Relaxed structures from a DFT study of a neutral P atom on Si's site in H-covered Si(001)-2×1, strained by −3.0% in its plane

They can include metastable forms and reference structures, such as a clean host or a free molecule. Learned potentials proposed many of the starting structures, and made any amorphous part.

A slab (H48PSi223), relaxed in r2SCAN+rVV10 with the first 64 atoms held:
272
Lattice="14.9135 0 0 0 14.9135 0 0 0 32.5" pbc="T T F"
H 1.111 1.864 6
H 2.618 1.864 6
H 4.839 1.864 6
H 6.346 1.864 6
H 8.568 1.864 6
H 10.074 1.864 6
H 12.296 1.864 6
H 13.803 1.864 6
H 1.111 5.593 6
H 2.618 5.593 6
H 4.839 5.593 6
H 6.346 5.593 6
H 8.568 5.593 6
H 10.074 5.593 6
H 12.296 5.593 6
H 13.803 5.593 6
H 1.111 9.321 6
H 2.618 9.321 6
H 4.839 9.321 6
H 6.346 9.321 6
H 8.568 9.321 6
H 10.074 9.321 6
H 12.296 9.321 6
H 13.803 9.321 6
H 1.111 13.049 6
H 2.618 13.049 6
H 4.839 13.049 6
H 6.346 13.049 6
H 8.568 13.049 6
H 10.074 13.049 6
H 12.296 13.049 6
H 13.803 13.049 6
Si 0 1.864 6.993
Si 3.728 1.864 6.993
Si 7.457 1.864 6.993
Si 11.185 1.864 6.993
Si 0 5.593 6.993
Si 3.728 5.593 6.993
Si 7.457 5.593 6.993
Si 11.185 5.593 6.993
Si 0 9.321 6.993
Si 3.728 9.321 6.993
Si 7.457 9.321 6.993
Si 11.185 9.321 6.993
Si 0 13.049 6.993
Si 3.728 13.049 6.993
Si 7.457 13.049 6.993
Si 11.185 13.049 6.993
Si 0 0 8.38
Si 3.728 0 8.38
Si 7.457 0 8.38
Si 11.185 0 8.38
Si 0 3.728 8.38
Si 3.728 3.728 8.38
Si 7.457 3.728 8.38
Si 11.185 3.728 8.38
Si 0 7.457 8.38
Si 3.728 7.457 8.38
Si 7.457 7.457 8.38
Si 11.185 7.457 8.38
Si 0 11.185 8.38
Si 3.728 11.185 8.38
Si 7.457 11.185 8.38
Si 11.185 11.185 8.38
Si 1.865 0.003 9.767
Si 5.592 0 9.77
Si 9.321 0 9.764
Si 13.049 0.001 9.771
Si 1.865 3.729 9.765
Si 5.593 3.728 9.769
Si 9.321 3.727 9.764
Si 13.049 3.728 9.77
Si 1.865 7.457 9.765
Si 5.593 7.458 9.769
Si 9.321 7.457 9.764
Si 13.049 7.456 9.77
Si 1.865 11.184 9.766
Si 5.592 11.186 9.77
Si 9.321 11.185 9.764
Si 13.048 11.182 9.772
Si 9.322 5.592 11.148
Si 9.321 13.049 11.15
Si 1.863 13.05 11.149
Si 1.868 1.869 11.156
Si 5.592 1.865 11.161
Si 9.323 1.864 11.15
Si 13.048 1.866 11.165
Si 1.864 5.593 11.151
Si 5.591 5.593 11.159
Si 13.049 5.592 11.161
Si 1.866 9.319 11.155
Si 5.59 9.321 11.161
Si 9.321 9.32 11.15
Si 13.045 9.317 11.166
Si 13.05 13.049 11.16
Si 5.592 13.05 11.16
Si 0.007 1.865 12.545
Si 7.464 1.86 12.541
Si 0.006 5.593 12.545
Si 3.724 5.593 12.545
Si 7.463 5.594 12.54
Si 11.177 5.591 12.545
Si 0.005 9.322 12.545
Si 7.462 9.327 12.541
Si 0.006 13.05 12.543
Si 11.18 13.048 12.542
Si 3.721 13.05 12.542
Si 7.463 13.05 12.542
Si 3.729 1.87 12.554
Si 11.176 1.866 12.55
Si 3.726 9.317 12.552
Si 11.172 9.315 12.552
Si 0.011 0 13.932
Si 3.715 0 13.933
Si 7.468 -0.001 13.932
Si 0.011 3.73 13.933
Si 3.723 3.74 13.946
Si 7.469 3.728 13.924
Si 11.174 3.734 13.941
Si 3.719 7.448 13.944
Si 11.17 7.446 13.944
Si 0.009 7.457 13.932
Si 7.467 7.459 13.924
Si 0.01 11.186 13.932
Si 3.714 11.187 13.932
Si 7.467 11.188 13.932
Si 11.175 11.185 13.933
Si 11.176 14.911 13.932
Si 1.863 0 15.343
Si 13.05 -0.001 15.301
Si 1.864 3.727 15.346
Si 5.612 3.726 15.312
Si 9.308 3.718 15.348
Si 13.051 3.726 15.303
Si 1.861 7.461 15.345
Si 5.607 7.465 15.309
Si 13.049 7.459 15.304
Si 1.861 11.188 15.343
Si 5.59 11.192 15.296
Si 9.32 11.19 15.34
Si 13.049 11.186 15.301
Si 5.592 14.91 15.297
Si 9.323 14.907 15.34
Si 9.303 7.463 15.352
Si 1.861 1.863 16.742
Si 5.585 1.858 16.682
Si 9.331 1.855 16.741
Si 13.052 1.862 16.683
Si 1.868 5.594 16.736
Si 5.601 5.597 16.699
Si 9.314 5.588 16.748
Si 13.039 5.592 16.679
Si 1.859 9.325 16.742
Si 5.582 9.331 16.682
Si 9.327 9.329 16.742
Si 13.05 9.323 16.683
Si 9.322 13.048 16.744
Si 13.049 13.049 16.683
Si 1.861 13.05 16.742
Si 5.589 13.051 16.683
Si 3.754 1.864 18.102
Si 7.428 1.869 18.082
Si 11.221 1.861 18.104
Si 14.883 1.862 18.105
Si 3.76 5.598 18.119
P 7.429 5.592 18.101
Si 11.209 5.593 18.121
Si 14.88 5.592 18.104
Si 3.752 9.329 18.102
Si 7.424 9.315 18.083
Si 11.219 9.327 18.104
Si 14.881 9.322 18.105
Si 7.424 13.049 18.097
Si 14.881 13.049 18.102
Si 3.755 13.053 18.101
Si 11.217 13.051 18.102
Si 3.77 0.001 19.492
Si 7.41 0.006 19.494
Si 11.234 -0.001 19.495
Si 3.765 3.726 19.492
Si 7.418 3.737 19.478
Si 11.242 3.723 19.495
Si 14.867 3.727 19.491
Si 7.41 7.446 19.479
Si 3.762 7.468 19.493
Si 11.239 7.465 19.494
Si 14.865 7.456 19.491
Si 3.768 11.191 19.493
Si 7.408 11.177 19.494
Si 11.233 11.19 19.495
Si 14.865 11.186 19.493
Si 14.867 14.911 19.493
Si 1.862 0.001 20.795
Si 1.859 3.732 20.798
Si 9.33 3.746 20.786
Si 9.325 7.438 20.784
Si 1.855 7.459 20.799
Si 1.86 11.188 20.795
Si 9.319 11.187 20.79
Si 9.322 14.912 20.79
Si 5.59 0.002 20.962
Si 13.051 -0.001 20.971
Si 13.056 3.729 20.974
Si 5.587 3.75 20.954
Si 5.583 7.443 20.958
Si 13.054 7.457 20.974
Si 5.588 11.188 20.963
Si 13.05 11.188 20.971
Si 9.306 1.868 22.138
Si 9.301 9.316 22.136
Si 1.86 1.866 22.152
Si 1.861 5.595 22.157
Si 9.32 5.593 22.164
Si 1.856 9.325 22.154
Si 9.319 13.049 22.153
Si 1.863 13.052 22.155
Si 5.599 1.872 22.369
Si 13.051 1.863 22.389
Si 5.589 5.595 22.395
Si 13.051 5.593 22.394
Si 5.594 9.319 22.373
Si 13.049 9.323 22.388
Si 5.592 13.051 22.383
Si 13.052 13.051 22.394
Si 11.083 1.869 23.649
Si 11.08 9.312 23.646
Si 0.093 1.868 23.67
Si 3.639 1.873 23.651
Si 7.545 1.87 23.659
Si 0.093 5.596 23.674
Si 3.63 5.594 23.669
Si 7.546 5.595 23.669
Si 11.095 5.591 23.672
Si 0.09 9.326 23.672
Si 3.635 9.316 23.654
Si 7.543 9.32 23.659
Si 3.638 13.05 23.661
Si 11.091 13.048 23.665
Si 0.097 13.054 23.673
Si 7.546 13.052 23.662
Si 0.681 0.006 24.933
Si 3.075 0.006 24.922
Si 8.118 0.005 24.924
Si 10.51 0.005 24.919
Si 0.671 3.73 24.936
Si 3.064 3.727 24.931
Si 8.121 3.729 24.931
Si 10.513 3.724 24.929
Si 0.669 7.462 24.936
Si 3.062 7.461 24.932
Si 8.12 7.461 24.931
Si 10.511 7.459 24.929
Si 0.677 11.188 24.935
Si 3.07 11.183 24.924
Si 8.118 11.186 24.923
Si 10.509 11.177 24.917
H 0.109 0.011 26.312
H 3.662 0.012 26.293
H 7.536 0.014 26.297
H 11.095 0.022 26.292
H 0.094 3.731 26.312
H 3.652 3.722 26.303
H 7.535 3.728 26.303
H 11.097 3.714 26.303
H 0.091 7.462 26.312
H 3.65 7.463 26.304
H 7.534 7.463 26.303
H 11.096 7.468 26.302
H 0.103 11.188 26.313
H 3.658 11.175 26.296
H 7.536 11.178 26.297
H 11.095 11.154 26.289

A slab (H48PSi223), relaxed in r2SCAN+rVV10 with the first 64 atoms held:
272
Lattice="14.9135 0 0 0 14.9135 0 0 0 32.5" pbc="T T F"
H 1.111 1.864 6
H 2.618 1.864 6
H 4.839 1.864 6
H 6.346 1.864 6
H 8.568 1.864 6
H 10.074 1.864 6
H 12.296 1.864 6
H 13.803 1.864 6
H 1.111 5.593 6
H 2.618 5.593 6
H 4.839 5.593 6
H 6.346 5.593 6
H 8.568 5.593 6
H 10.074 5.593 6
H 12.296 5.593 6
H 13.803 5.593 6
H 1.111 9.321 6
H 2.618 9.321 6
H 4.839 9.321 6
H 6.346 9.321 6
H 8.568 9.321 6
H 10.074 9.321 6
H 12.296 9.321 6
H 13.803 9.321 6
H 1.111 13.049 6
H 2.618 13.049 6
H 4.839 13.049 6
H 6.346 13.049 6
H 8.568 13.049 6
H 10.074 13.049 6
H 12.296 13.049 6
H 13.803 13.049 6
Si 0 1.864 6.993
Si 3.728 1.864 6.993
Si 7.457 1.864 6.993
Si 11.185 1.864 6.993
Si 0 5.593 6.993
Si 3.728 5.593 6.993
Si 7.457 5.593 6.993
Si 11.185 5.593 6.993
Si 0 9.321 6.993
Si 3.728 9.321 6.993
Si 7.457 9.321 6.993
Si 11.185 9.321 6.993
Si 0 13.049 6.993
Si 3.728 13.049 6.993
Si 7.457 13.049 6.993
Si 11.185 13.049 6.993
Si 0 0 8.38
Si 3.728 0 8.38
Si 7.457 0 8.38
Si 11.185 0 8.38
Si 0 3.728 8.38
Si 3.728 3.728 8.38
Si 7.457 3.728 8.38
Si 11.185 3.728 8.38
Si 0 7.457 8.38
Si 3.728 7.457 8.38
Si 7.457 7.457 8.38
Si 11.185 7.457 8.38
Si 0 11.185 8.38
Si 3.728 11.185 8.38
Si 7.457 11.185 8.38
Si 11.185 11.185 8.38
Si 1.864 0 9.763
Si 5.593 0.001 9.768
Si 9.321 -0.001 9.763
Si 13.05 -0.001 9.769
Si 1.864 3.726 9.763
Si 5.598 3.731 9.776
Si 9.316 3.729 9.769
Si 13.05 3.725 9.769
Si 1.864 7.457 9.764
Si 5.593 7.458 9.765
Si 9.321 7.456 9.76
Si 13.049 7.456 9.769
Si 1.864 11.188 9.763
Si 5.598 11.186 9.774
Si 9.315 11.182 9.771
Si 13.049 11.187 9.769
Si 1.861 5.592 11.147
Si 1.859 9.323 11.146
Si 1.864 1.863 11.15
Si 5.591 1.865 11.162
Si 9.324 1.863 11.152
Si 13.051 1.862 11.161
Si 5.586 5.607 11.17
Si 9.33 5.604 11.157
Si 13.055 5.59 11.157
Si 5.583 9.311 11.167
Si 9.327 9.306 11.159
Si 13.053 9.321 11.157
Si 9.323 13.049 11.152
Si 13.05 13.05 11.161
Si 1.863 13.051 11.15
Si 5.59 13.051 11.162
Si 0.007 1.863 12.545
Si 3.721 1.862 12.544
Si 7.464 1.873 12.539
Si 11.182 1.86 12.545
Si 0.008 5.59 12.546
Si 3.715 5.585 12.545
Si 11.189 5.582 12.544
Si 0.005 9.323 12.546
Si 3.713 9.33 12.544
Si 11.187 9.327 12.545
Si 7.463 13.042 12.539
Si 0.006 13.051 12.545
Si 3.72 13.052 12.545
Si 11.181 13.05 12.545
Si 7.465 5.599 12.555
Si 7.459 9.316 12.555
Si 0.012 0 13.934
Si 3.716 0.001 13.935
Si 7.468 0 13.935
Si 11.176 -0.001 13.935
Si 0.013 3.726 13.933
Si 3.714 3.724 13.934
Si 11.179 3.722 13.935
Si 0.012 7.457 13.929
Si 3.724 7.458 13.915
P 7.467 7.458 13.928
Si 11.17 7.454 13.915
Si 0.011 11.187 13.932
Si 3.712 11.191 13.934
Si 11.177 11.188 13.935
Si 7.47 3.733 13.952
Si 7.466 11.182 13.952
Si 1.864 0 15.346
Si 5.592 0.001 15.3
Si 9.322 -0.001 15.344
Si 13.051 -0.001 15.302
Si 1.863 3.726 15.347
Si 5.587 3.72 15.303
Si 9.33 3.718 15.348
Si 13.053 3.725 15.303
Si 1.873 7.457 15.348
Si 5.603 7.46 15.291
Si 9.312 7.452 15.331
Si 13.043 7.456 15.305
Si 1.861 11.188 15.346
Si 5.584 11.195 15.305
Si 9.327 11.193 15.347
Si 13.052 11.187 15.303
Si 1.865 1.863 16.745
Si 5.595 1.86 16.688
Si 9.322 1.857 16.749
Si 13.052 1.862 16.685
Si 1.866 5.592 16.741
Si 5.613 5.588 16.675
Si 9.307 5.584 16.737
Si 13.052 5.59 16.681
Si 1.864 9.322 16.741
Si 5.608 9.33 16.678
Si 9.301 9.324 16.734
Si 13.049 9.322 16.681
Si 1.864 13.051 16.745
Si 5.592 13.056 16.689
Si 9.32 13.053 16.749
Si 13.05 13.05 16.684
Si 3.76 1.865 18.103
Si 7.427 1.861 18.106
Si 11.219 1.862 18.103
Si 14.884 1.862 18.103
Si 3.766 5.605 18.09
Si 7.428 5.59 18.113
Si 11.214 5.602 18.092
Si 14.884 5.592 18.102
Si 3.762 9.313 18.093
Si 7.425 9.321 18.113
Si 11.21 9.31 18.088
Si 14.882 9.318 18.102
Si 7.425 13.05 18.106
Si 11.217 13.05 18.102
Si 14.883 13.048 18.103
Si 3.758 13.053 18.104
Si 3.776 0.002 19.495
Si 7.411 -0.001 19.497
Si 11.232 0 19.494
Si 14.869 -0.001 19.493
Si 3.784 3.736 19.482
Si 7.413 3.722 19.498
Si 11.227 3.733 19.483
Si 14.87 3.728 19.49
Si 3.778 7.458 19.492
Si 7.411 7.455 19.499
Si 11.229 7.457 19.49
Si 14.869 7.455 19.491
Si 3.78 11.182 19.484
Si 7.409 11.188 19.497
Si 11.223 11.179 19.482
Si 14.868 11.183 19.49
Si 1.865 0 20.793
Si 9.323 -0.001 20.795
Si 1.871 3.734 20.784
Si 9.325 3.728 20.794
Si 1.866 7.457 20.791
Si 9.323 7.456 20.796
Si 1.868 11.181 20.785
Si 9.321 11.184 20.794
Si 5.593 0 20.971
Si 13.05 -0.001 20.967
Si 5.593 3.729 20.97
Si 13.048 3.731 20.96
Si 5.592 7.457 20.972
Si 13.049 7.456 20.965
Si 5.59 11.184 20.97
Si 13.045 11.179 20.959
Si 1.869 1.869 22.145
Si 1.867 5.593 22.149
Si 1.867 9.321 22.149
Si 1.868 13.046 22.146
Si 9.324 1.864 22.153
Si 9.322 5.591 22.154
Si 9.321 9.321 22.154
Si 9.322 13.048 22.153
Si 5.593 1.865 22.389
Si 13.048 1.867 22.381
Si 5.594 5.592 22.391
Si 13.049 5.592 22.384
Si 5.593 9.321 22.391
Si 13.048 9.32 22.384
Si 5.592 13.049 22.389
Si 13.047 13.044 22.38
Si 0.095 1.869 23.653
Si 3.635 1.864 23.663
Si 7.552 1.866 23.664
Si 11.095 1.863 23.664
Si 0.094 5.593 23.659
Si 3.635 5.591 23.665
Si 7.552 5.593 23.666
Si 11.094 5.591 23.665
Si 0.094 9.322 23.659
Si 3.634 9.32 23.665
Si 7.551 9.322 23.666
Si 11.093 9.319 23.664
Si 0.093 13.046 23.654
Si 3.634 13.047 23.663
Si 7.551 13.049 23.664
Si 11.094 13.046 23.663
Si 0.663 0.001 24.917
Si 3.056 -0.001 24.925
Si 8.127 0 24.929
Si 0.666 3.729 24.926
Si 3.059 3.727 24.93
Si 8.127 3.728 24.931
Si 10.52 3.727 24.93
Si 0.666 7.457 24.925
Si 3.059 7.456 24.93
Si 8.126 7.457 24.931
Si 10.519 7.455 24.93
Si 0.666 11.186 24.926
Si 3.059 11.184 24.93
Si 8.126 11.186 24.931
Si 10.519 11.183 24.93
Si 10.521 14.911 24.928
H 0.077 0.003 26.289
H 7.546 0.001 26.303
H 0.081 3.729 26.298
H 3.64 3.727 26.304
H 7.545 3.729 26.305
H 11.103 3.727 26.304
H 0.081 7.458 26.298
H 3.639 7.455 26.304
H 7.544 7.457 26.305
H 11.102 7.455 26.304
H 0.08 11.187 26.298
H 3.64 11.183 26.304
H 7.544 11.186 26.305
H 11.102 11.181 26.304
H 3.633 14.912 26.301
H 11.102 14.91 26.302

A slab (H47PSi223), relaxed in r2SCAN+rVV10 with the first 64 atoms held:
271
Lattice="14.9135 0 0 0 14.9135 0 0 0 32.5" pbc="T T F"
H 1.111 1.864 6
H 2.618 1.864 6
H 4.839 1.864 6
H 6.346 1.864 6
H 8.568 1.864 6
H 10.074 1.864 6
H 12.296 1.864 6
H 13.803 1.864 6
H 1.111 5.593 6
H 2.618 5.593 6
H 4.839 5.593 6
H 6.346 5.593 6
H 8.568 5.593 6
H 10.074 5.593 6
H 12.296 5.593 6
H 13.803 5.593 6
H 1.111 9.321 6
H 2.618 9.321 6
H 4.839 9.321 6
H 6.346 9.321 6
H 8.568 9.321 6
H 10.074 9.321 6
H 12.296 9.321 6
H 13.803 9.321 6
H 1.111 13.049 6
H 2.618 13.049 6
H 4.839 13.049 6
H 6.346 13.049 6
H 8.568 13.049 6
H 10.074 13.049 6
H 12.296 13.049 6
H 13.803 13.049 6
Si 0 1.864 6.993
Si 3.728 1.864 6.993
Si 7.457 1.864 6.993
Si 11.185 1.864 6.993
Si 0 5.593 6.993
Si 3.728 5.593 6.993
Si 7.457 5.593 6.993
Si 11.185 5.593 6.993
Si 0 9.321 6.993
Si 3.728 9.321 6.993
Si 7.457 9.321 6.993
Si 11.185 9.321 6.993
Si 0 13.049 6.993
Si 3.728 13.049 6.993
Si 7.457 13.049 6.993
Si 11.185 13.049 6.993
Si 0 0 8.38
Si 3.728 0 8.38
Si 7.457 0 8.38
Si 11.185 0 8.38
Si 0 3.728 8.38
Si 3.728 3.728 8.38
Si 7.457 3.728 8.38
Si 11.185 3.728 8.38
Si 0 7.457 8.38
Si 3.728 7.457 8.38
Si 7.457 7.457 8.38
Si 11.185 7.457 8.38
Si 0 11.185 8.38
Si 3.728 11.185 8.38
Si 7.457 11.185 8.38
Si 11.185 11.185 8.38
Si 1.864 0 9.764
Si 5.592 0 9.771
Si 9.321 0 9.765
Si 13.049 0 9.771
Si 1.864 3.728 9.764
Si 5.592 3.728 9.771
Si 9.321 3.728 9.765
Si 13.05 3.728 9.771
Si 1.864 7.457 9.765
Si 5.592 7.457 9.771
Si 9.321 7.457 9.765
Si 13.049 7.457 9.771
Si 1.864 11.185 9.764
Si 5.592 11.185 9.771
Si 9.321 11.185 9.765
Si 13.049 11.186 9.771
Si 1.864 1.864 11.149
Si 1.864 13.049 11.149
Si 5.592 1.864 11.162
Si 9.321 1.864 11.151
Si 13.05 1.863 11.163
Si 1.864 5.592 11.15
Si 5.592 5.592 11.162
Si 9.321 5.593 11.151
Si 13.05 5.592 11.162
Si 1.864 9.321 11.15
Si 5.592 9.321 11.162
Si 9.321 9.321 11.151
Si 13.05 9.321 11.162
Si 5.592 13.05 11.162
Si 9.321 13.05 11.151
Si 13.05 13.05 11.163
Si 0.008 1.862 12.545
Si 3.72 1.864 12.545
Si 7.463 1.863 12.545
Si 11.179 1.864 12.545
Si 0.007 5.592 12.545
Si 3.721 5.593 12.545
Si 7.463 5.592 12.545
Si 11.179 5.593 12.545
Si 0.007 9.321 12.545
Si 3.721 9.322 12.545
Si 7.463 9.321 12.545
Si 11.179 9.322 12.545
Si 7.463 13.05 12.545
Si 0.008 13.05 12.545
Si 3.72 13.05 12.545
Si 11.179 13.05 12.545
Si 0.016 0 13.937
Si 3.714 0 13.935
Si 7.468 0 13.936
Si 11.174 0 13.936
Si 0.013 3.726 13.933
Si 3.715 3.728 13.934
Si 7.468 3.727 13.934
Si 11.174 3.728 13.934
Si 0.013 7.456 13.934
Si 3.716 7.457 13.934
Si 7.468 7.457 13.934
Si 11.174 7.457 13.934
Si 0.013 11.186 13.934
Si 3.715 11.186 13.934
Si 7.468 11.186 13.934
Si 11.174 11.186 13.934
Si 5.589 0 15.3
Si 9.321 0 15.348
Si 13.052 0 15.3
Si 1.864 3.727 15.347
Si 5.591 3.727 15.301
Si 9.321 3.727 15.345
Si 13.051 3.726 15.3
Si 1.864 7.457 15.348
Si 5.591 7.457 15.3
Si 9.321 7.457 15.345
Si 13.051 7.457 15.3
Si 1.863 11.187 15.348
Si 5.591 11.187 15.301
Si 9.321 11.187 15.345
Si 13.051 11.188 15.3
Si 1.866 0 15.355
Si 5.589 1.863 16.682
Si 9.321 1.864 16.746
Si 13.052 1.862 16.683
Si 1.863 5.591 16.745
Si 5.59 5.592 16.68
Si 9.321 5.592 16.741
Si 13.053 5.591 16.678
Si 1.863 9.323 16.745
Si 5.59 9.322 16.68
Si 9.321 9.322 16.741
Si 13.053 9.323 16.678
Si 9.321 13.049 16.746
Si 5.589 13.051 16.682
Si 13.052 13.051 16.683
Si 1.865 1.867 16.753
Si 1.865 13.047 16.753
Si 3.763 1.868 18.112
Si 7.421 1.862 18.1
Si 11.219 1.86 18.101
Si 14.88 1.866 18.109
Si 3.759 5.59 18.102
Si 7.423 5.591 18.097
Si 11.22 5.588 18.094
Si 14.881 5.592 18.104
Si 3.759 9.323 18.102
Si 7.423 9.323 18.097
Si 11.22 9.325 18.094
Si 14.881 9.322 18.105
Si 3.763 13.045 18.112
Si 14.88 13.048 18.109
Si 7.421 13.053 18.1
Si 11.219 13.053 18.101
Si 3.775 0 19.497
Si 7.408 0 19.494
Si 11.229 0 19.497
Si 14.864 0 19.497
Si 3.781 3.735 19.504
Si 7.404 3.727 19.487
Si 11.238 3.725 19.487
Si 14.865 3.732 19.5
Si 3.77 7.457 19.487
Si 7.407 7.457 19.483
Si 11.242 7.457 19.474
Si 14.868 7.457 19.493
Si 3.781 11.179 19.504
Si 7.404 11.188 19.486
Si 11.238 11.188 19.487
Si 14.864 11.182 19.5
Si 1.863 0 20.795
Si 9.317 0 20.798
Si 1.865 3.731 20.797
Si 9.32 3.713 20.772
Si 1.864 7.457 20.795
Si 9.33 7.457 20.762
Si 1.865 11.183 20.797
Si 9.32 11.201 20.772
Si 5.592 0 20.972
Si 13.046 0 20.974
Si 5.602 3.74 20.984
Si 13.045 3.734 20.978
Si 5.586 7.457 20.958
Si 13.048 7.457 20.965
Si 5.602 11.174 20.984
Si 13.044 11.18 20.978
Si 9.326 5.586 22.106
Si 9.325 9.327 22.106
Si 1.862 1.865 22.153
Si 9.317 1.867 22.154
Si 1.865 5.594 22.157
Si 1.865 9.319 22.156
Si 1.862 13.049 22.153
Si 9.317 13.046 22.154
Si 5.592 1.867 22.391
Si 13.044 1.866 22.394
Si 5.604 5.615 22.403
Si 13.039 5.604 22.397
Si 5.604 9.298 22.403
Si 13.039 9.309 22.397
Si 5.592 13.047 22.391
Si 13.044 13.047 22.394
Si 7.594 5.674 23.643
Si 7.594 9.239 23.643
Si 0.092 1.865 23.667
Si 3.633 1.865 23.665
Si 7.547 1.886 23.669
Si 11.085 1.868 23.669
Si 0.09 5.595 23.667
Si 3.637 5.598 23.671
Si 11.06 5.596 23.651
Si 0.09 9.318 23.667
Si 3.637 9.315 23.671
Si 11.06 9.319 23.651
Si 0.091 13.048 23.666
Si 3.633 13.049 23.665
Si 7.547 13.027 23.669
Si 11.085 13.045 23.67
Si 0.667 0 24.931
Si 3.06 0 24.93
Si 8.117 0 24.928
Si 10.51 0 24.93
Si 0.668 3.73 24.93
Si 3.061 3.73 24.931
Si 10.503 3.737 24.928
Si 8.111 3.781 24.92
Si 0.663 7.457 24.936
Si 3.055 7.457 24.942
Si 10.346 7.457 24.86
Si 8.111 11.132 24.92
Si 0.668 11.183 24.93
Si 3.061 11.184 24.931
Si 10.503 11.177 24.928
P 8.018 7.457 24.994
H 0.085 0 26.305
H 3.642 0 26.304
H 7.539 0 26.303
H 11.09 0.001 26.305
H 0.087 3.73 26.305
H 3.641 3.727 26.306
H 7.524 3.783 26.292
H 11.09 3.754 26.299
H 0.075 7.457 26.308
H 3.636 7.457 26.315
H 10.84 7.457 26.267
H 7.525 11.129 26.292
H 0.087 11.183 26.305
H 3.64 11.187 26.306
H 11.09 11.159 26.299
